Relaxed structures: P42/nmc HfO2(001) on I-42d SiO2(110)

2 cells of HfO2(001) on 1 of SiO2(110), with [1-10] along [1-11]; the film is strained by +2.4% and −3.1% in the plane and +0.4% along its normal. The learned potential PET-MAD placed the film on the substrate, for up to three pairs of terminations. DFT then relaxed up to 6 Å on each side of the interface, with the rest of the substrate held and the rest of the film rigid, and the same atoms of each slab alone.

The interface (14 Hf, 50 O and 11 Si atoms), relaxed in r2SCAN+rVV10:
75
Lattice="5.025 0 0 -0.2748 5.0174 0 0 0 50.4" pbc="T T F"
O 0.726 2.079 6.784
Si 1.906 2.477 7.64
O 2.495 3.944 7.919
O 2.734 1.488 8.606
Si 2.254 4.988 9.129
O 0.75 4.742 9.661
O 3.265 4.736 10.357
Si 0.012 0 10.883
O 0.188 1.528 11.371
O 0.05 4.034 12.122
Si -0.137 2.509 12.613
O 3.375 2.238 13.104
O 0.863 2.238 13.849
Si 2.375 2.509 14.34
O 2.563 4.034 14.831
O 2.7 1.525 15.577
Si 2.513 0 16.067
O 0.725 4.747 16.558
O 3.238 4.747 17.304
Si 0 0 17.795
O 0.188 1.525 18.286
O 0.05 4.034 19.031
Si -0.137 2.509 19.522
O 3.368 2.27 20.007
O 0.858 2.213 20.758
Si 2.365 2.525 21.245
O 2.478 4.06 21.726
O 2.746 1.551 22.478
Si 2.45 0.039 22.958
O 0.629 4.922 23.401
O 3.159 4.676 24.195
Si 4.936 0.013 24.675
O 0.081 1.35 25.537
O 0.164 3.978 25.827
O 2.57 1.708 26.075
Hf 4.058 2.609 26.917
Hf 1.566 0.385 27.057
O 2.821 4.152 27.59
O 0.144 1.383 28.14
O 0.191 3.876 28.529
O 2.634 1.458 28.698
Hf 3.708 4.988 29.386
Hf 1.174 2.498 29.763
O 2.335 4.052 30.517
O 4.807 1.306 30.677
O -0.113 3.779 31.164
O 2.24 1.567 31.35
Hf 3.836 2.429 32.264
Hf 1.186 4.938 32.264
O 0.138 1.177 33.271
O 2.513 3.685 33.271
O 2.651 1.177 33.803
O 0.001 3.685 33.803
Hf 1.324 2.429 34.811
Hf 3.699 4.938 34.811
O 0.139 1.173 35.886
O 2.514 3.682 35.886
O 2.651 1.173 36.362
O 0.002 3.682 36.362
Hf 3.836 2.429 37.437
Hf 1.186 4.938 37.437
O 0.133 1.175 38.419
O 2.508 3.683 38.419
O 2.66 1.163 39.026
O 0.011 3.671 39.026
Hf 1.325 2.428 39.993
Hf 3.7 4.936 39.993
O 0.404 0.921 40.972
O 2.779 3.43 40.972
O 2.897 0.941 41.764
O 0.247 3.449 41.764
Hf 3.881 2.386 42.713
Hf 1.231 4.895 42.713
O 0.21 1.107 43.607
O 2.585 3.615 43.607

The strained slab of P42/nmc HfO2(001) alone (14 Hf and 28 O atoms), relaxed in r2SCAN+rVV10:
42
Lattice="5.025 0 0 -0.2748 5.0174 0 0 0 30.72" pbc="T T F"
O 2.666 1.171 6.577
O 0.014 3.682 6.575
Hf 3.854 2.425 7.566
Hf 1.204 4.934 7.565
O 0.158 1.174 8.457
O 2.526 3.675 8.457
O 2.681 1.155 9.203
O 0.026 3.667 9.2
Hf 1.327 2.428 10.117
Hf 3.704 4.934 10.127
O 0.437 0.898 11.109
O 2.806 3.401 11.109
O 2.965 0.876 11.827
O 0.305 3.394 11.82
Hf 3.826 2.439 12.816
Hf 1.176 4.947 12.816
O 0.128 1.186 13.823
O 2.503 3.695 13.823
O 2.641 1.186 14.355
O -0.009 3.695 14.355
Hf 1.314 2.439 15.363
Hf 3.689 4.947 15.363
O 0.129 1.182 16.438
O 2.504 3.691 16.438
O 2.641 1.183 16.914
O -0.008 3.691 16.914
Hf 3.826 2.439 17.989
Hf 1.176 4.947 17.989
O 0.123 1.184 18.971
O 2.498 3.693 18.971
O 2.65 1.172 19.578
O 0.001 3.681 19.578
Hf 1.315 2.437 20.545
Hf 3.69 4.945 20.545
O 0.394 0.93 21.524
O 2.769 3.439 21.524
O 2.887 0.95 22.316
O 0.237 3.458 22.316
Hf 3.871 2.395 23.265
Hf 1.221 4.904 23.265
O 0.2 1.116 24.159
O 2.575 3.624 24.159
